Relaxed surfaces of Nb4V12B9Be (P4/mcc)

Miller indices refer to the conventional cell with roughly a = 5.8 Å, c = 16.8 Å. A slab's termination, or an adsorbate's site, needn't be the most stable one. Unless it was free, the lattice is the bulk crystal's, which may come from another functional.

A (001) slab (36 B, 4 Be, 16 Nb and 48 V atoms), relaxed in r2SCAN:
104
Lattice="8.2307 0 0 0 8.2307 0 0 0 31.6049" pbc="T T F"
Be 0 0 7.475
B 4.115 0 7.806
V 6.089 0.51 8.498
V 3.534 1.953 8.515
V 0.597 2.063 8.535
V 7.634 6.167 8.535
V 4.697 6.277 8.515
V 2.142 7.72 8.498
V 6.16 3.553 8.551
V 2.071 4.678 8.551
V 0 0 9.902
B 2.049 1.157 9.931
B 7.071 2.047 9.876
B 5.268 2.06 9.892
B 2.071 2.962 9.898
V 0 4.115 9.901
V 4.115 4.115 9.886
B 6.16 5.268 9.898
B 1.16 6.183 9.876
B 2.963 6.17 9.892
B 6.182 7.074 9.931
V 4.115 0 10.018
Nb 6.181 0.585 11.601
Nb 0.575 2.065 11.596
Nb 3.536 2.068 11.604
Nb 6.173 3.541 11.594
Nb 2.057 4.69 11.594
Nb 4.694 6.162 11.604
Nb 7.656 6.166 11.596
Nb 2.05 7.646 11.601
V 0 0 13.257
V 4.115 0 13.265
B 2.047 1.143 13.273
B 7.092 2.049 13.274
B 5.257 2.066 13.273
B 2.065 2.979 13.274
V 0 4.115 13.269
V 4.115 4.115 13.264
B 6.166 5.252 13.274
B 1.139 6.181 13.274
B 2.974 6.165 13.273
B 6.183 7.088 13.273
V 6.135 0.613 14.693
V 3.5 2.017 14.695
V 0.614 2.097 14.697
V 6.213 3.499 14.696
V 2.018 4.732 14.696
V 7.617 6.133 14.697
V 4.731 6.213 14.695
V 2.096 7.618 14.693
Be 0 0 15.801
B 4.115 0 15.804
B 0 4.115 15.801
Be 4.115 4.115 15.804
V 2.098 0.617 16.909
V 4.729 2.018 16.908
V 7.615 2.098 16.91
V 2.019 3.502 16.912
V 6.211 4.728 16.912
V 0.615 6.133 16.91
V 3.501 6.213 16.908
V 6.133 7.614 16.909
V 0 0 18.341
V 4.115 0 18.336
B 6.18 1.137 18.331
B 1.142 2.05 18.332
B 2.976 2.066 18.331
B 6.163 2.973 18.331
V 0 4.115 18.34
V 4.115 4.115 18.348
B 2.068 5.258 18.331
B 5.254 6.165 18.331
B 7.089 6.181 18.332
B 2.051 7.094 18.331
Nb 2.058 0.574 20.011
Nb 7.652 2.047 20.001
Nb 4.69 2.05 20.009
Nb 2.066 3.531 20.004
Nb 6.165 4.7 20.004
Nb 0.579 6.184 20.001
Nb 3.541 6.18 20.009
Nb 6.173 7.656 20.011
V 0 4.115 21.587
V 0 0 21.719
V 4.115 0 21.704
B 6.186 1.153 21.707
B 1.153 2.055 21.713
B 2.956 2.068 21.729
B 6.164 2.958 21.674
V 4.115 4.115 21.703
B 2.067 5.272 21.674
B 5.275 6.163 21.729
B 7.078 6.176 21.713
B 2.045 7.078 21.707
V 2.044 0.563 23.053
V 4.712 2.052 23.07
V 7.649 2.162 23.09
V 1.974 3.605 23.107
V 6.257 4.626 23.107
V 0.581 6.069 23.09
V 3.518 6.179 23.07
V 6.186 7.668 23.053
B 0 4.115 23.799
Be 4.115 4.115 24.129

A (001) slab (18 B, 2 Be, 8 Nb and 24 V atoms), relaxed in r2SCAN with the first 22 atoms held:
52
Lattice="5.82 0 0 0 5.82 0 0 0 30.5053" pbc="T T F"
V 0 0 13.259
B 3.566 0.642 13.274
B 0.642 2.254 13.274
V 2.91 2.91 13.269
B 5.178 3.566 13.274
B 2.254 5.178 13.274
V 1.92 1.045 14.703
V 4.775 1.92 14.703
V 1.045 3.9 14.703
V 3.9 4.775 14.703
Be 0 0 15.802
B 2.91 2.91 15.802
V 3.9 1.045 16.902
V 1.045 1.92 16.902
V 4.775 3.9 16.902
V 1.92 4.775 16.902
V 0 0 18.346
B 2.254 0.642 18.331
B 5.178 2.254 18.331
V 2.91 2.91 18.336
B 0.642 3.566 18.331
B 3.566 5.178 18.331
Be 0 0 7.478
B 2.91 2.91 7.813
V 1.912 1.126 8.497
V 4.694 1.912 8.497
V 1.126 3.908 8.497
V 3.908 4.694 8.497
V 0 0 9.887
B 3.56 0.627 9.903
B 0.627 2.26 9.903
B 5.193 3.56 9.903
B 2.26 5.193 9.903
V 2.91 2.91 10.019
Nb 1.859 1.043 11.599
Nb 4.777 1.859 11.599
Nb 1.043 3.961 11.599
Nb 3.961 4.777 11.599
Nb 3.954 1.046 20.003
Nb 1.046 1.866 20.003
Nb 4.774 3.954 20.003
Nb 1.866 4.774 20.003
V 0 0 21.7
B 2.27 0.639 21.703
B 5.181 2.27 21.703
V 2.91 2.91 21.7
B 0.639 3.55 21.703
B 3.55 5.181 21.703
V 3.956 1.047 23.062
V 1.047 1.864 23.062
V 4.773 3.956 23.062
V 1.864 4.773 23.062

A (103) slab (54 B, 6 Be, 24 Nb and 72 V atoms), relaxed in r2SCAN:
156
Lattice="5.82 0 0 0 24.2472 0 0 0 26.1837" pbc="T T F"
B 0.669 3.034 7.47
B 3.592 15.084 7.461
V 1.124 0.863 7.653
Nb 1.8 5.141 7.736
V 3.959 12.857 7.705
Nb 4.712 17.218 7.734
V 2.85 2.506 7.809
V 5.763 14.598 7.789
B 2.201 7.471 7.888
B 5.126 19.575 7.894
V 1.17 9.286 8.082
V 3.913 21.291 8.146
Be 0.018 22.919 8.087
V 3.969 0.232 8.185
B 5.186 2.135 8.182
V 5.811 7.039 8.165
V 1.131 12.277 8.239
B 2.259 14.227 8.163
V 2.894 19.17 8.204
Nb 4.797 4.516 8.309
B 2.868 10.86 8.308
Nb 1.898 16.607 8.3
B 3.531 6.547 8.57
B 0.602 18.626 8.588
V 3.764 8.726 8.714
V 0.922 20.756 8.821
B 2.296 0.935 9.446
B 5.219 13.057 9.428
V 4.778 10.859 9.581
V 1.938 22.936 9.614
B 0.63 5.396 9.749
V 0.014 0.482 9.826
Nb 1.048 2.993 9.784
Nb 3.956 15.097 9.778
B 3.553 17.473 9.755
V 2.917 12.602 9.865
V 1.916 7.224 10.044
V 4.76 19.341 10.025
Be 5.8 8.698 10.081
B 2.898 20.808 10.135
V 2.891 4.892 10.172
V 1.889 10.189 10.175
V 5.802 16.987 10.162
V 4.774 22.263 10.152
B 3.582 0.005 10.326
Nb 3.972 2.407 10.305
B 0.652 12.118 10.347
Nb 1.059 14.518 10.303
V 4.733 6.602 10.549
V 1.882 18.737 10.526
B 5.17 4.442 10.662
B 2.25 16.551 10.651
B 0.639 23.094 11.437
B 3.561 10.964 11.461
V 3.879 8.75 11.597
V 1.038 20.906 11.573
Nb 1.875 0.896 11.795
B 2.267 3.285 11.807
Nb 4.784 13.021 11.794
B 5.19 15.413 11.798
V 1.036 5.191 11.938
V 5.809 10.506 11.919
V 2.905 22.631 11.911
V 3.887 17.267 11.976
B 2.913 6.649 12.104
Be 0.003 18.751 12.107
V 0.002 2.815 12.247
V 1.045 8.131 12.225
V 2.914 14.933 12.249
V 3.892 20.286 12.188
B 5.174 22.153 12.35
Nb 4.788 0.308 12.361
B 2.251 10.04 12.359
Nb 1.874 12.431 12.365
V 3.906 4.566 12.538
V 1.06 16.638 12.577
B 3.573 2.356 12.699
B 0.651 14.469 12.713
B 5.169 8.88 13.471
B 2.247 20.993 13.485
V 4.76 6.711 13.606
V 1.914 18.783 13.645
B 0.646 1.196 13.834
Nb 3.946 10.918 13.818
B 3.569 13.309 13.824
Nb 1.032 23.041 13.823
V 2.906 8.416 13.934
V 5.818 20.534 13.937
V 1.928 3.064 13.996
V 4.775 15.218 13.958
Be 5.817 4.598 14.077
B 2.907 16.7 14.08
V 1.933 6.082 14.207
V 4.784 18.159 14.246
V 2.915 0.718 14.273
V 0.011 12.843 14.265
B 0.629 7.937 14.386
Nb 1.036 10.329 14.39
B 3.553 20.065 14.377
Nb 3.945 22.454 14.389
V 4.782 2.444 14.611
V 1.941 14.599 14.586
B 5.181 0.255 14.746
B 2.259 12.385 14.723
B 3.57 6.798 15.533
B 0.65 18.908 15.522
V 1.087 16.747 15.635
V 3.938 4.613 15.657
B 5.168 11.231 15.836
Nb 4.761 8.831 15.881
Nb 1.847 20.943 15.879
B 2.238 23.344 15.858
V 1.046 1.086 16.032
B 2.922 2.542 16.048
V 0.018 6.362 16.021
V 3.931 13.16 16.009
V 2.929 18.457 16.012
Be 0.02 14.652 16.103
V 3.904 16.125 16.14
V 1.06 4.008 16.158
V 2.903 10.747 16.319
B 2.267 5.876 16.429
Nb 1.864 8.252 16.405
B 5.19 17.954 16.435
Nb 4.772 20.356 16.4
V 5.806 22.868 16.358
V 3.881 0.413 16.57
V 1.042 12.49 16.602
B 3.524 22.414 16.738
B 0.601 10.292 16.755
V 4.898 2.593 17.363
V 2.055 14.623 17.469
B 5.218 4.723 17.596
B 2.289 16.802 17.614
Nb 3.922 6.742 17.883
V 4.689 11.073 17.945
B 2.952 12.489 17.875
Nb 1.023 18.833 17.874
V 1.907 2.058 18.037
V 2.926 4.18 17.98
B 3.561 9.123 18.021
V 0.008 16.311 18.018
B 0.633 21.214 18.002
V 1.851 23.117 17.999
Be 5.802 0.431 18.096
V 4.65 14.064 18.102
B 0.694 3.775 18.29
B 3.619 15.878 18.295
Nb 1.108 6.132 18.45
V 0.057 8.751 18.395
Nb 4.019 18.209 18.447
V 2.969 20.843 18.374
V 1.861 10.493 18.479
V 4.696 22.486 18.53
B 2.228 8.266 18.723
B 5.151 20.315 18.714

A (100) slab (36 B, 4 Be, 16 Nb and 48 V atoms), relaxed in r2SCAN with the first 40 atoms held:
104
Lattice="5.82 0 0 0 16.8249 0 0 0 25.5976" pbc="T T F"
B 5.178 1.678 10.689
B 0.642 6.735 10.689
B 0.642 10.09 10.689
B 5.178 15.147 10.689
V 2.91 1.672 11.345
B 2.91 4.206 11.345
V 2.91 6.74 11.345
V 2.91 10.085 11.345
B 2.91 12.619 11.345
V 2.91 15.153 11.345
B 0.642 1.678 12.001
B 5.178 6.735 12.001
B 5.178 10.09 12.001
B 0.642 15.147 12.001
V 4.775 3.107 12.335
V 1.045 5.306 12.335
V 1.045 11.519 12.335
V 4.775 13.718 12.335
Nb 4.775 0 12.388
Nb 1.045 8.412 12.388
Nb 1.867 0 13.211
V 1.92 3.107 13.21
V 3.9 5.306 13.21
Nb 3.953 8.412 13.211
V 3.9 11.519 13.21
V 1.92 13.718 13.21
B 3.566 1.678 13.613
B 2.254 6.735 13.613
B 2.254 10.09 13.613
B 3.566 15.147 13.613
V 0 1.663 14.255
Be 0 4.206 14.255
V 0 6.749 14.255
V 0 10.076 14.255
Be 0 12.619 14.255
V 0 15.162 14.255
B 2.254 1.678 14.897
B 3.566 6.735 14.897
B 3.566 10.09 14.897
B 2.254 15.147 14.897
Nb 1.94 0 7.438
Nb 3.88 8.412 7.438
V 1.888 3.262 7.698
V 3.932 5.151 7.698
V 3.932 11.674 7.698
V 1.888 13.563 7.698
B 3.39 1.747 7.875
B 2.43 6.665 7.875
B 2.43 10.16 7.875
B 3.39 15.078 7.875
V 5.782 1.765 8.327
V 0.038 6.647 8.327
V 0.038 10.178 8.327
V 5.782 15.06 8.327
Be 0 4.206 8.61
Be 0 12.619 8.61
B 2.161 1.655 9.127
B 3.659 6.757 9.127
B 3.659 10.068 9.127
B 2.161 15.169 9.127
Nb 3.968 0 9.39
Nb 1.852 8.412 9.39
V 3.857 3.088 9.538
V 1.963 5.325 9.538
V 1.963 11.5 9.538
V 3.857 13.737 9.538
Nb 1.011 0 10.28
Nb 4.809 8.412 10.28
V 1.038 3.112 10.401
V 4.782 5.3 10.401
V 4.782 11.524 10.401
V 1.038 13.713 10.401
V 3.881 3.122 15.226
V 1.939 5.29 15.226
V 1.939 11.535 15.226
V 3.881 13.703 15.226
Nb 3.908 0 15.334
Nb 1.912 8.412 15.334
V 0.988 3.086 16.106
V 4.832 5.327 16.106
V 4.832 11.498 16.106
V 0.988 13.739 16.106
Nb 1.041 0 16.234
Nb 4.779 8.412 16.234
B 5.057 1.678 16.467
B 0.763 6.735 16.467
B 0.763 10.09 16.467
B 5.057 15.147 16.467
B 2.91 4.206 16.904
B 2.91 12.619 16.904
V 2.836 1.825 17.259
V 2.984 6.587 17.259
V 2.984 10.238 17.259
V 2.836 15 17.259
B 0.418 1.769 17.747
B 5.402 6.644 17.747
B 5.402 10.181 17.747
B 0.418 15.056 17.747
V 4.705 3.326 17.862
V 1.115 5.086 17.862
V 1.115 11.739 17.862
V 4.705 13.499 17.862
Nb 4.798 0 18.154
Nb 1.022 8.412 18.154

A (102) slab (54 B, 6 Be, 24 Nb and 72 V atoms), relaxed in r2SCAN:
156
Lattice="5.82 0 0 0 20.4589 0 0 0 29.1386" pbc="T T F"
Be 0.11 3.295 7.522
B 5.135 0.086 7.922
V 3.908 1.776 7.865
B 0.682 10.355 7.925
V 1.923 12.056 7.902
Nb 1.118 8.021 8.231
Nb 4.697 18.208 8.227
V 2.929 10.077 8.327
V 2.898 20.222 8.306
B 2.24 5.93 8.384
B 3.564 16.112 8.378
V 0.928 1.408 8.633
V 4.939 11.729 8.648
V 0.069 5.508 8.734
V 5.732 15.642 8.732
B 5.211 9.571 8.799
B 0.597 19.747 8.794
V 1.936 3.737 8.95
Nb 3.929 7.54 8.91
Nb 1.88 17.725 8.906
V 3.831 13.951 8.991
B 2.213 15.386 9.245
B 3.586 5.206 9.256
V 4.811 3.17 9.589
V 1.047 13.388 9.638
B 2.912 1.728 9.882
B 2.913 11.961 9.895
V 4.756 0.273 10.062
V 1.047 10.537 10.071
B 2.268 8.648 10.17
B 3.544 18.851 10.159
Nb 3.934 16.526 10.648
B 0.641 4.258 10.683
Nb 1.877 6.318 10.656
V 0.02 8.249 10.663
V 3.94 10.029 10.693
B 5.177 14.472 10.684
V 5.791 18.46 10.659
V 1.885 20.245 10.674
V 2.919 3.878 11.212
B 3.577 7.913 11.23
V 2.906 14.093 11.23
B 2.236 18.124 11.222
V 1.049 2.126 11.256
Nb 4.773 5.849 11.27
V 4.783 12.347 11.265
Nb 1.034 16.065 11.262
B 5.18 3.508 11.759
B 0.641 13.724 11.777
V 3.901 1.635 11.981
V 1.926 11.848 12.006
Be 0.004 0.121 12.204
Be 5.817 10.349 12.221
V 1.936 8.871 12.388
V 3.88 19.093 12.373
B 0.64 7.016 12.578
B 5.176 17.239 12.567
Nb 1.041 4.667 13.023
Nb 4.778 14.895 13.021
B 2.252 2.593 13.103
V 2.914 6.631 13.105
V 4.774 8.369 13.106
B 3.571 12.818 13.112
V 2.902 16.859 13.101
V 1.044 18.596 13.093
V 0 2.236 13.639
V 0.001 12.463 13.648
B 0.636 16.492 13.64
V 1.916 0.458 13.687
Nb 3.952 4.201 13.701
B 5.181 6.265 13.651
V 3.907 10.685 13.701
Nb 1.869 14.429 13.699
B 3.564 1.861 14.163
B 2.257 12.088 14.174
V 1.051 10.185 14.406
V 4.769 20.416 14.393
B 2.92 8.723 14.576
B 2.9 18.95 14.562
V 1.051 7.256 14.746
V 4.769 17.488 14.732
B 2.256 5.353 14.976
B 3.563 15.585 14.965
Nb 1.867 3.013 15.438
Nb 3.951 13.244 15.439
V 1.913 16.988 15.437
B 0.638 0.949 15.487
V 0 4.978 15.5
V 3.904 6.756 15.451
B 5.184 11.181 15.499
V 5.819 15.21 15.49
V 2.906 0.583 16.034
B 3.567 4.621 16.036
V 4.776 9.077 16.045
V 2.918 10.814 16.038
B 2.249 14.855 16.026
V 1.046 19.304 16.032
Nb 4.778 2.547 16.116
Nb 1.042 12.778 16.117
B 5.18 0.198 16.561
B 0.644 10.434 16.572
V 1.94 8.58 16.766
V 3.884 18.802 16.751
Be 5.816 7.093 16.935
Be 0.003 17.324 16.917
V 3.893 15.825 17.133
V 1.919 5.579 17.158
B 0.64 3.706 17.38
B 5.179 13.948 17.362
Nb 1.047 1.365 17.869
V 2.901 3.336 17.927
V 4.771 5.088 17.883
B 3.584 9.549 17.917
Nb 4.786 11.608 17.877
V 2.914 13.58 17.908
V 1.037 15.326 17.873
B 2.243 19.759 17.908
V 1.88 17.644 18.446
Nb 3.943 0.896 18.482
B 5.179 2.956 18.456
V 3.935 7.428 18.465
V 0.029 9.213 18.48
Nb 1.886 11.147 18.491
B 0.643 13.201 18.455
V 5.8 19.424 18.475
B 2.276 8.822 18.98
B 3.552 19.024 18.968
V 1.064 6.941 19.077
V 4.773 17.136 19.067
B 2.906 15.712 19.243
B 2.908 5.486 19.256
V 1.009 4.044 19.549
V 4.773 14.285 19.501
B 2.234 2.008 19.883
B 3.607 12.287 19.894
V 1.989 13.722 20.147
V 3.883 3.477 20.189
Nb 3.94 9.948 20.233
Nb 1.89 20.133 20.229
B 5.223 7.925 20.344
B 0.609 18.102 20.34
V 5.751 1.706 20.405
V 0.088 12.03 20.407
V 4.892 5.806 20.506
V 0.881 15.944 20.491
B 3.58 1.284 20.754
V 2.922 7.451 20.833
B 2.256 11.561 20.761
V 2.891 17.596 20.811
Nb 1.123 9.465 20.912
Nb 4.702 19.652 20.907
B 0.685 7.128 21.216
V 3.897 15.617 21.237
B 5.138 17.318 21.214
V 1.912 5.438 21.274
Be 5.71 3.919 21.616

A (112) slab (54 B, 6 Be, 24 Nb and 72 V atoms), relaxed in r2SCAN:
156
Lattice="8.2307 0 0 0 18.7302 0 0 0 25.2974" pbc="T T F"
B 2.035 1.693 7.537
B 2.08 11.058 7.537
V 3.479 0.244 7.734
Nb 6.162 3.742 7.665
V 0.636 9.609 7.734
Nb 6.184 13.107 7.665
V 0.61 0.161 7.802
V 3.506 9.526 7.802
V 8.112 5.584 7.934
V 4.201 5.667 7.944
V 4.234 14.949 7.934
V 8.145 15.032 7.944
B 5.299 1.506 8.216
B 7.038 1.51 8.203
V 2.123 7.055 8.203
B 5.308 10.875 8.203
B 7.047 10.871 8.216
V 1.992 16.42 8.203
Nb 0.57 3.02 8.794
Nb 3.53 3.033 8.787
B 2.043 4.926 8.774
Nb 0.585 12.398 8.787
Nb 3.545 12.385 8.794
B 2.073 14.292 8.774
Be 8.195 7.717 9.006
V 6.13 8.996 9.003
Be 4.151 17.082 9.006
V 6.216 18.361 9.003
B 2.058 1.083 9.142
B 4.138 7.716 9.102
B 2.057 10.448 9.142
B 8.208 17.081 9.102
V 6.123 6.463 9.292
V 6.223 15.828 9.292
B 7.092 4.516 9.645
B 5.254 13.881 9.645
B 5.23 4.507 9.66
B 7.116 13.872 9.66
V 4.12 0.634 10.044
V 8.226 9.999 10.044
V 8.224 0.624 10.058
V 2.09 8.357 10.055
V 4.122 9.989 10.058
V 2.026 17.722 10.055
Nb 6.169 2.4 10.271
V 0.613 5.766 10.295
V 3.477 5.801 10.253
Nb 6.177 11.766 10.271
V 3.502 15.132 10.295
V 0.638 15.166 10.253
B 2.058 4.097 10.431
B 2.057 13.462 10.431
B 6.165 0.139 11.13
B 6.181 9.504 11.13
Nb 2.054 1.889 11.3
V 4.743 7.814 11.314
V 7.592 7.771 11.348
Nb 2.062 11.255 11.3
V 4.754 17.136 11.348
V 7.603 17.179 11.314
V 0 3.608 11.484
V 4.106 3.598 11.473
V 0.01 12.963 11.473
V 4.115 12.973 11.484
V 6.204 5.174 11.599
V 6.142 14.539 11.599
B 1.129 9.089 11.928
B 2.986 18.454 11.928
B 2.977 9.082 11.952
B 1.138 18.447 11.952
B 6.167 3.126 12.539
B 6.179 12.491 12.539
Nb 4.695 1.226 12.647
Be 4.109 5.91 12.649
B 8.219 5.91 12.649
V 2.01 7.177 12.642
Nb 7.651 10.591 12.647
Be 0.007 15.275 12.649
B 4.127 15.275 12.649
V 2.106 16.542 12.642
Nb 7.651 1.228 12.65
V 2.01 4.643 12.655
Nb 4.695 10.594 12.65
V 2.106 14.008 12.655
B 6.167 8.693 12.758
B 6.179 18.059 12.758
B 2.977 2.738 13.345
B 1.138 12.103 13.345
B 1.129 2.731 13.369
B 2.986 12.096 13.369
V 6.204 6.646 13.699
V 6.142 16.011 13.699
V 0 8.212 13.813
V 4.106 8.222 13.824
V 0.01 17.587 13.824
V 4.115 17.577 13.813
V 7.592 4.049 13.95
V 4.754 13.414 13.95
Nb 2.062 0.565 13.998
V 4.743 4.006 13.984
Nb 2.054 9.93 13.998
V 7.603 13.371 13.984
B 6.181 2.315 14.168
B 6.165 11.681 14.168
B 2.058 7.723 14.867
B 2.057 17.088 14.867
Nb 6.177 0.054 15.026
V 3.477 6.019 15.044
V 0.613 6.053 15.002
Nb 6.169 9.419 15.026
V 0.638 15.384 15.044
V 3.502 15.418 15.002
V 4.122 1.83 15.24
V 2.09 3.463 15.243
V 8.224 11.195 15.24
V 2.026 12.828 15.243
V 8.226 1.821 15.254
V 4.12 11.186 15.254
B 5.23 7.313 15.637
B 7.116 16.678 15.637
B 7.092 7.303 15.653
B 5.254 16.669 15.653
V 6.123 5.357 16.006
V 6.223 14.722 16.006
B 2.057 1.371 16.155
B 4.138 4.104 16.195
B 2.058 10.736 16.155
B 8.208 13.469 16.195
V 6.13 2.823 16.294
Be 8.195 4.102 16.292
V 6.216 12.188 16.294
Be 4.151 13.468 16.292
B 2.043 6.893 16.523
Nb 0.57 8.799 16.503
Nb 3.53 8.787 16.51
B 2.073 16.258 16.523
Nb 0.585 18.152 16.51
Nb 3.545 18.165 16.503
B 5.308 0.945 17.095
B 7.047 0.949 17.082
V 2.123 4.765 17.095
B 5.299 10.314 17.082
B 7.038 10.31 17.095
V 1.992 14.13 17.095
V 4.201 6.153 17.354
V 8.112 6.236 17.364
V 8.145 15.518 17.354
V 4.234 15.601 17.364
V 3.506 2.293 17.496
V 0.61 11.659 17.496
V 0.636 2.211 17.563
Nb 6.162 8.078 17.633
V 3.479 11.576 17.563
Nb 6.184 17.443 17.633
B 2.08 0.761 17.76
B 2.035 10.127 17.76
